Relaxed surfaces of ZnGeN2 (Pna21)

Miller indices refer to the conventional cell with roughly a = 5.5 Å, b = 6.4 Å, c = 5.2 Å. A slab's termination, or an adsorbate's site, needn't be the most stable one. Unless it was free, the lattice is the bulk crystal's, which may come from another functional.

A (110) slab (12 Ge, 24 N and 12 Zn atoms), relaxed in r2SCAN+rVV10 with the first 16 atoms held:
48
Lattice="5.1766 0 0 0 8.4019 0 0 0 25.6868" pbc="T T F"
Zn 0 3.198 11.114
N 2.032 3.171 11.237
Ge 2.592 1.412 11.486
N 4.45 1.375 11.592
N 1.862 6.042 12.142
Ge 0.004 6.153 12.123
Ge 2.592 4.387 12.525
N 4.45 4.498 12.506
N 1.862 0.763 13.056
Ge 0.004 0.726 13.162
N 4.62 7.369 13.411
Zn 2.589 7.342 13.534
Zn 0 3.728 14.226
N 2.032 3.853 14.22
N 4.62 1.798 14.573
Zn 2.589 1.923 14.566
N 2.002 8.077 7.064
Zn 0.092 8.019 7.225
N 4.43 6.282 7.453
Ge 2.683 6.52 7.613
N 1.84 2.56 8.041
Ge 0.041 2.677 7.961
Ge 2.57 0.938 8.324
N 4.431 1.014 8.301
N 1.838 5.614 8.907
Ge 5.155 5.593 9.014
N 4.6 3.86 9.273
Zn 2.586 3.802 9.387
N 2.046 0.345 10.043
Zn 0.011 0.242 10.105
N 4.624 6.698 10.407
Zn 2.597 6.849 10.495
N 2.034 6.717 15.345
Zn 5.174 6.722 15.293
Ge 2.599 4.966 15.625
N 4.457 4.894 15.696
N 1.849 1.169 16.278
Ge 5.168 1.292 16.323
Ge 2.57 7.914 16.734
N 4.44 8.031 16.67
N 1.854 4.312 17.219
Zn 2.682 2.546 17.415
Ge 5.148 4.249 17.369
N 4.596 2.509 17.536
Zn 0.111 7.063 18.235
N 1.98 7.385 18.357
Zn 2.725 5.645 18.547
N 4.585 5.343 18.695

A (210) slab (20 Ge, 40 N and 20 Zn atoms), relaxed in r2SCAN+rVV10 with the first 28 atoms held:
80
Lattice="5.1766 0 0 0 13.9216 0 0 0 25.9641" pbc="T T F"
N 1.862 6.681 10.777
Ge 0.004 6.614 10.867
Ge 2.592 10.299 11.349
N 4.45 10.41 11.364
N 1.862 11.993 11.476
Ge 0.004 12.105 11.491
Ge 2.592 1.868 11.972
N 4.45 1.801 12.063
Zn 0 3.683 12.149
N 2.032 3.621 12.258
N 4.62 7.218 12.533
Zn 2.589 7.339 12.564
Zn 0 9.163 12.777
N 2.032 9.285 12.808
N 4.62 12.882 13.083
Zn 2.589 12.82 13.192
N 1.862 0.78 13.278
Ge 0.004 0.713 13.369
Ge 2.592 4.398 13.85
N 4.45 4.51 13.865
N 1.862 6.092 13.977
Ge 0.004 6.204 13.992
Ge 2.592 9.889 14.473
N 4.45 9.822 14.564
Zn 0 11.704 14.65
N 2.032 11.642 14.759
N 4.62 1.317 15.034
Zn 2.589 1.439 15.065
N 4.421 13.603 7.096
N 1.987 1.493 7.28
Ge 2.679 13.765 7.302
Zn 0.072 1.405 7.39
N 4.572 5.145 7.536
Zn 2.7 5.432 7.72
N 2.018 7.234 7.78
Zn 0.156 6.868 7.87
N 4.594 10.683 8.089
N 1.823 12.482 8.227
Zn 2.715 10.696 8.342
Ge 5.124 12.365 8.309
Ge 2.581 2.346 8.823
N 4.435 2.421 8.862
N 1.845 4.017 8.934
Ge 5.148 4.15 8.925
Ge 2.58 7.766 9.409
N 4.448 7.698 9.56
Zn 0.006 9.567 9.56
N 2.017 9.512 9.78
N 4.638 13.127 10.025
Zn 2.603 13.245 10.1
Zn 5.174 1.14 10.269
N 2.037 1.285 10.3
N 4.626 4.845 10.619
Zn 2.591 4.819 10.667
Zn 0.013 3.251 15.2
N 2.04 3.4 15.343
Zn 2.602 6.966 15.612
N 4.625 6.979 15.605
N 1.872 8.802 15.809
Ge 0.019 8.744 15.861
Ge 2.559 12.351 16.428
N 4.426 12.514 16.384
N 1.848 0.177 16.478
Ge 5.173 0.252 16.488
Ge 2.591 4.007 17.008
N 4.448 3.981 17.103
Zn 0.023 5.837 17.173
N 2.025 5.749 17.269
N 4.604 9.371 17.548
Zn 0.154 11.246 17.607
Zn 2.598 9.626 17.67
N 2.023 11.445 17.879
Zn 2.669 1.116 17.975
N 4.59 1.068 18.078
Ge 0.11 2.703 18.054
N 1.858 2.884 18.281
Ge 2.708 6.775 18.596
N 4.455 6.652 18.866
Ge 0.034 8.333 18.976
N 1.845 8.261 18.992

A (320) slab (28 Ge, 56 N and 28 Zn atoms), relaxed in r2SCAN+rVV10 with the first 48 atoms held:
112
Lattice="5.1766 0 0 0 22.0847 0 0 0 26.5733" pbc="T T F"
N 4.62 11.447 11.586
N 1.862 13.278 11.574
Ge 2.592 0.378 11.73
Zn 0 2.202 11.7
N 4.62 5.757 11.681
Zn 2.589 5.881 11.698
Zn 0 7.718 11.703
N 2.032 7.842 11.72
Zn 2.589 11.398 11.701
Ge 0.004 13.221 11.671
Ge 2.592 16.937 11.732
N 4.45 17.049 11.734
N 1.862 18.635 11.666
Ge 0.004 18.747 11.668
N 4.45 0.322 11.827
N 2.032 2.152 11.815
N 1.862 4.803 13.243
Ge 0.004 4.915 13.245
N 4.62 19.699 13.162
Ge 0.004 21.474 13.248
N 1.862 21.53 13.15
Ge 2.592 3.105 13.309
N 4.45 3.217 13.311
Ge 2.592 8.631 13.306
Zn 0 10.454 13.277
N 4.62 14.01 13.257
Zn 2.589 14.134 13.275
Zn 0 15.971 13.279
N 2.032 16.095 13.297
Zn 2.589 19.65 13.277
N 4.45 8.574 13.404
N 2.032 10.405 13.392
N 4.62 5.867 14.739
N 1.862 7.698 14.727
N 4.62 0.178 14.834
Ge 0.004 7.642 14.824
N 1.862 13.055 14.82
Ge 0.004 13.168 14.822
Zn 2.589 0.302 14.851
Zn 0 2.139 14.856
N 2.032 2.263 14.873
Zn 2.589 5.818 14.854
Ge 2.592 11.357 14.886
N 4.45 11.47 14.888
Ge 2.592 16.883 14.883
Zn 0 18.707 14.853
N 4.45 16.827 14.98
N 2.032 18.658 14.968
N 4.437 19.723 7.1
N 2.013 21.556 7.076
Zn 0.107 21.438 7.208
Ge 2.698 19.914 7.301
N 4.631 16.929 8.385
N 1.837 18.751 8.358
Ge 2.566 0.478 8.532
N 4.426 0.581 8.489
N 1.854 2.152 8.535
Ge 2.587 5.968 8.515
Ge 5.14 18.629 8.457
N 2.011 7.739 8.625
N 4.403 5.936 8.71
Zn 0.114 7.623 8.708
Zn 2.767 17.03 8.666
Ge 0.114 2.133 8.788
N 4.57 3.223 10.002
N 1.846 5.022 9.995
Zn 5.167 16.027 10.012
Zn 2.562 3.187 10.134
Ge 5.175 5.01 10.067
Ge 2.56 8.668 10.091
N 4.428 8.818 10.065
N 1.88 10.39 10.11
N 4.645 19.579 10.059
N 2.052 21.674 10.108
N 2.01 15.972 10.191
Zn 2.617 19.712 10.176
Zn 0.016 21.489 10.186
Ge 0.139 10.353 10.343
N 4.469 14.156 10.254
Ge 2.726 14.324 10.406
Zn 2.699 14.182 16.22
Zn 0.185 10.35 16.253
N 4.612 14.11 16.263
N 1.854 15.939 16.319
Zn 0.017 4.821 16.438
N 4.601 8.461 16.417
N 2.057 10.558 16.407
N 1.852 21.302 16.38
N 4.455 2.994 16.529
Ge 2.596 3.083 16.474
N 2.046 4.863 16.539
Zn 2.589 8.718 16.531
Ge 5.152 15.857 16.478
Ge 2.577 19.588 16.544
N 4.446 19.715 16.474
Ge 5.171 21.413 16.457
Ge 0.122 7.403 17.738
Zn 2.681 0.361 17.761
Zn 0.12 18.452 17.834
N 4.593 0.3 17.869
N 1.852 2.131 17.902
N 1.863 7.491 17.903
Zn 2.742 17.024 17.891
N 4.598 16.666 17.992
N 1.987 18.765 18.034
Ge 5.15 2.034 18.055
N 4.431 5.893 18.132
Ge 2.552 5.791 18.16
Zn 2.738 3.191 19.464
Zn 0.156 4.584 19.485
N 4.589 2.836 19.57
N 2.005 4.948 19.64

A (110) slab (24 Ge, 48 N and 24 Zn atoms), relaxed in r2SCAN+rVV10:
96
Lattice="5.1766 0 0 0 16.8038 0 0 0 26.7256" pbc="T T F"
N 1.998 0.353 6.888
Zn 0.162 16.76 7.064
N 4.576 15.007 7.256
Zn 2.732 15.447 7.359
N 2.007 3.153 8.106
N 1.988 11.579 8.125
Zn 0.107 3.029 8.225
Zn 0.068 11.575 8.229
Ge 2.54 1.375 8.253
N 4.409 1.333 8.452
N 4.435 9.789 8.495
Ge 2.687 10.036 8.643
Ge 5.135 14.581 8.896
N 1.827 14.463 8.995
N 1.864 6.032 9.088
Ge 2.554 4.33 9.34
N 4.423 4.477 9.335
Ge 0.128 6.03 9.341
Ge 2.572 12.864 9.376
N 4.423 12.898 9.395
N 1.836 0.77 9.944
Ge 5.159 0.68 10.032
N 1.852 9.113 9.953
Ge 5.173 9.116 10.042
N 4.602 7.371 10.331
N 4.597 15.735 10.315
Zn 2.595 7.306 10.418
Zn 2.562 15.763 10.391
N 2.032 3.855 11.098
Zn 5.17 12.183 11.123
N 2.028 12.265 11.102
Zn 0.011 3.65 11.164
Zn 2.563 1.885 11.423
N 4.594 1.778 11.456
N 4.624 10.189 11.457
Zn 2.595 10.378 11.5
Zn 5.161 15.131 12.133
Zn 0.015 6.695 12.236
N 2.035 6.685 12.281
N 2.016 15.09 12.278
Ge 2.586 4.9 12.51
Ge 2.582 13.353 12.516
N 4.45 4.884 12.619
N 4.44 13.284 12.639
N 1.843 1.16 13.18
Ge 5.162 1.253 13.158
N 1.862 9.547 13.167
Ge 0.004 9.676 13.157
N 4.431 16.407 13.546
Ge 2.593 7.891 13.568
N 4.451 8.02 13.558
Ge 2.574 16.314 13.567
N 1.852 4.283 14.087
N 1.861 12.683 14.106
Ge 5.171 4.214 14.21
Ge 5.175 12.667 14.215
N 4.604 2.477 14.448
N 4.623 10.882 14.445
Zn 2.603 10.872 14.489
Zn 2.573 2.436 14.593
Zn 0.006 7.189 15.226
N 2.036 7.378 15.268
Zn 5.151 15.682 15.302
N 2.006 15.789 15.269
N 4.616 5.302 15.623
Zn 2.582 5.384 15.603
N 4.621 13.712 15.628
Zn 2.6 13.917 15.562
Zn 5.15 1.804 16.334
Zn 0.007 10.261 16.307
N 2.009 1.832 16.411
N 2.013 10.196 16.395
Ge 2.571 0.083 16.694
Ge 2.584 8.451 16.684
N 4.44 8.454 16.773
N 4.425 16.797 16.781
N 1.834 4.669 17.331
Ge 5.161 4.703 17.35
Ge 2.716 11.537 17.384
N 1.834 13.09 17.39
Ge 5.142 13.237 17.386
N 4.452 11.535 17.638
N 4.416 3.104 17.731
Ge 2.547 2.986 17.83
Ge 0.099 7.531 18.083
N 1.847 7.778 18.231
N 1.821 16.234 18.273
Zn 2.657 5.992 18.496
Zn 2.695 14.538 18.501
Ge 5.128 16.192 18.473
N 4.576 5.988 18.601
N 4.595 14.414 18.619
Zn 0.144 2.12 19.367
N 1.988 2.56 19.47
Zn 2.75 0.807 19.662
N 4.587 0.41 19.838

A (210) slab (40 Ge, 80 N and 40 Zn atoms), relaxed in r2SCAN+rVV10:
160
Lattice="5.1766 0 0 0 27.8432 0 0 0 26.5872" pbc="T T F"
N 4.458 0.253 6.916
N 1.873 1.865 7.037
Ge 2.708 0.295 7.219
Ge 0.121 1.765 7.339
N 4.449 5.644 7.671
N 4.399 19.46 7.703
Ge 2.702 5.841 7.899
N 1.996 7.463 7.883
Ge 2.658 19.618 7.921
N 1.973 21.278 7.895
Zn 0.077 7.433 7.984
Zn 0.057 21.17 8.013
N 4.593 11.02 8.106
N 4.613 24.886 8.07
Zn 2.745 11.404 8.321
Zn 2.746 25.015 8.35
Zn 0.014 26.681 8.296
N 1.998 13.167 8.435
N 2.021 26.952 8.378
Zn 0.142 12.777 8.499
N 4.621 2.772 8.662
N 4.573 16.539 8.702
Zn 2.614 2.719 8.816
N 1.861 4.54 8.832
Ge 0.007 4.537 8.947
Ge 5.098 18.215 8.923
N 1.798 18.347 8.851
Zn 2.698 16.551 8.983
Ge 2.569 22.103 9.449
Ge 2.582 8.315 9.463
N 4.433 8.343 9.49
Ge 5.144 10.104 9.534
N 4.422 22.21 9.472
Ge 5.143 23.927 9.507
N 1.838 9.954 9.591
N 1.831 23.791 9.563
Ge 2.551 13.663 10.066
N 4.457 27.518 10.116
Ge 2.607 27.572 10.117
N 4.413 13.594 10.231
Zn 5.156 15.454 10.199
Zn 0.02 1.507 10.343
N 2.04 1.503 10.318
N 1.985 15.406 10.45
N 4.634 5.121 10.615
N 4.61 19.007 10.632
Zn 2.577 19.111 10.727
Zn 2.607 5.286 10.755
Zn 5.176 7.118 10.912
N 2.035 7.209 10.913
Zn 5.153 20.933 10.908
N 2.018 21.079 10.919
N 4.612 24.653 11.178
Zn 2.577 10.754 11.315
N 4.609 10.755 11.251
Zn 2.581 24.577 11.322
N 1.847 26.482 11.354
Ge 5.158 12.525 11.516
N 1.837 12.601 11.484
Ge 5.159 26.393 11.454
N 4.444 2.41 11.929
Ge 2.589 2.282 11.954
N 1.863 3.983 12.041
Ge 2.573 16.189 12.006
N 4.422 16.305 12.046
Ge 0.006 4.096 12.093
N 1.835 17.89 12.121
Ge 5.147 17.999 12.1
Ge 2.589 7.787 12.6
Ge 2.574 21.684 12.592
N 4.447 7.708 12.7
N 4.433 21.619 12.681
Zn 5.175 9.605 12.754
Zn 5.16 23.5 12.759
N 2.027 9.526 12.913
N 2.014 23.434 12.875
N 4.601 27.037 13.091
N 4.6 13.12 13.221
Zn 2.573 13.261 13.197
Zn 2.577 27.152 13.188
Zn 5.161 1.122 13.39
N 2.012 1.262 13.367
Zn 5.165 15.073 13.399
N 2.013 15.188 13.496
N 4.616 4.856 13.674
N 4.602 18.791 13.713
Zn 2.586 4.778 13.833
Zn 2.571 18.726 13.828
N 1.859 6.674 13.887
N 1.844 20.606 13.906
Ge 0 6.595 13.987
Ge 5.162 20.542 13.996
Ge 2.594 10.287 14.495
N 4.451 10.399 14.546
Ge 2.559 24.227 14.487
N 4.424 24.335 14.466
N 1.834 25.921 14.542
Ge 0.001 12.1 14.633
Ge 5.161 26.036 14.582
N 1.856 11.972 14.658
N 4.425 1.781 15.103
Ge 2.569 1.857 15.071
Ge 2.571 15.832 15.133
N 4.436 15.743 15.233
N 2.02 3.627 15.336
Zn 5.165 3.629 15.272
Zn 5.169 17.648 15.266
N 2.023 17.572 15.409
N 4.624 7.174 15.674
Zn 2.587 7.265 15.675
N 4.606 21.147 15.668
Zn 2.565 21.292 15.679
Zn 0.019 9.096 15.832
Zn 5.165 23.115 15.86
N 2.045 9.261 15.973
N 2.021 23.218 15.955
N 4.574 26.819 16.138
Zn 2.608 12.875 16.244
N 4.629 12.88 16.27
N 1.825 0.788 16.357
Zn 2.568 26.771 16.389
Ge 5.139 0.719 16.521
Ge 0.019 14.653 16.47
N 1.869 14.707 16.471
N 4.426 4.428 16.996
N 4.419 18.435 17.024
Ge 2.556 4.278 17.054
N 1.844 6.039 17.097
Ge 5.171 6.067 17.124
Ge 2.554 18.299 17.08
N 1.833 20.015 17.115
Ge 5.157 20.122 17.138
Ge 2.595 9.845 17.64
Zn 0.109 25.674 17.605
N 4.387 23.879 17.736
Ge 2.509 24.011 17.664
N 4.45 9.842 17.755
Zn 0.026 11.663 17.771
N 2.033 11.61 17.925
N 1.985 25.686 17.885
Zn 2.73 1.605 18.089
N 4.587 1.215 18.153
N 4.609 15.274 18.209
Zn 0.158 17.21 18.237
Zn 0.156 2.978 18.266
Zn 2.602 15.545 18.291
N 2.005 3.362 18.481
N 2.024 17.34 18.517
Zn 2.665 6.949 18.603
Zn 2.646 21.056 18.574
N 4.584 6.919 18.704
Ge 0.114 8.541 18.688
N 4.562 20.947 18.692
Ge 0.07 22.607 18.666
N 1.86 8.738 18.916
N 1.811 22.765 18.884
Ge 2.709 12.617 19.248
Ge 0.12 14.087 19.368
N 4.461 12.517 19.55
N 1.87 14.13 19.671
